Relaxed structures from a DFT study of the aqueous cleavage of the Si-F bond of SiH2(SiH3)-F (a cluster model of silicon after a halogen's etch) by OH⁻; 3 further explicit waters

They can include metastable forms and fragments. Learned potentials proposed many of the starting structures.

The reactants' complex (1 F, 12 H, 4 O and 2 Si atoms, charge -1, singlet), relaxed in B3LYP-D4 in a continuum of water:
19
pbc="F F F"
Si -0.684 1.213 1.66
Si -0.936 -1.051 2.234
F -1.373 -1.919 0.906
O 0.874 -0.103 -2.095
O -1.681 -0.409 -1.648
O 1.493 2.429 -1.951
O 1.873 -1.447 -0.098
H 0.426 1.414 0.7
H -1.95 1.732 1.084
H -0.386 1.948 2.918
H -2.035 -1.246 3.21
H 0.305 -1.673 2.75
H 1.14 -0.483 -2.944
H -1.714 -1.025 -0.901
H -0.689 -0.301 -1.843
H 1.255 2.679 -1.046
H 1.258 1.44 -2.013
H 1.34 -2.252 -0.026
H 1.484 -0.947 -0.895

The products' complex (1 F, 12 H, 4 O and 2 Si atoms, charge -1, singlet), relaxed in B3LYP-D4 in a continuum of water:
19
pbc="F F F"
Si -0.036 -1.216 -1.744
Si -1.854 -0.477 -0.442
F 0.295 1.704 1.301
O -1.4 -0.134 1.113
O 0.636 -1.909 2.08
O 2.381 0.151 1.277
O 0.135 2.904 -1.021
H -0.433 -1.307 -3.177
H 0.426 -2.562 -1.308
H 1.112 -0.277 -1.639
H -2.466 0.717 -1.093
H -2.889 -1.54 -0.364
H -0.178 -1.423 1.839
H -0.733 0.628 1.224
H 2.628 0.036 0.347
H -0.768 2.74 -1.329
H 1.614 0.79 1.26
H 1.345 -1.283 1.81
H 0.185 2.457 -0.135

An intermediate (1 F, 12 H, 4 O and 2 Si atoms, charge -1, singlet), relaxed in B3LYP-D4 in a continuum of water:
19
pbc="F F F"
Si -0.931 1.502 0.894
Si -1.467 -0.17 -0.686
F -2.153 -1.102 0.78
O 2.213 -0.979 0.79
O 0.007 -2.314 1.959
O -0.676 0.624 -2.105
O 1.935 0.537 -1.502
H -2.154 1.98 1.607
H -0.008 1.007 1.955
H -0.287 2.717 0.31
H -2.844 -0.141 -1.256
H -0.617 -1.364 -0.928
H 2.53 -0.344 1.449
H -0.797 -1.908 1.57
H 0.753 -1.84 1.529
H 0.984 0.595 -1.8
H -0.982 1.524 -2.295
H 2.407 0.116 -2.236
H 2.086 -0.443 -0.032
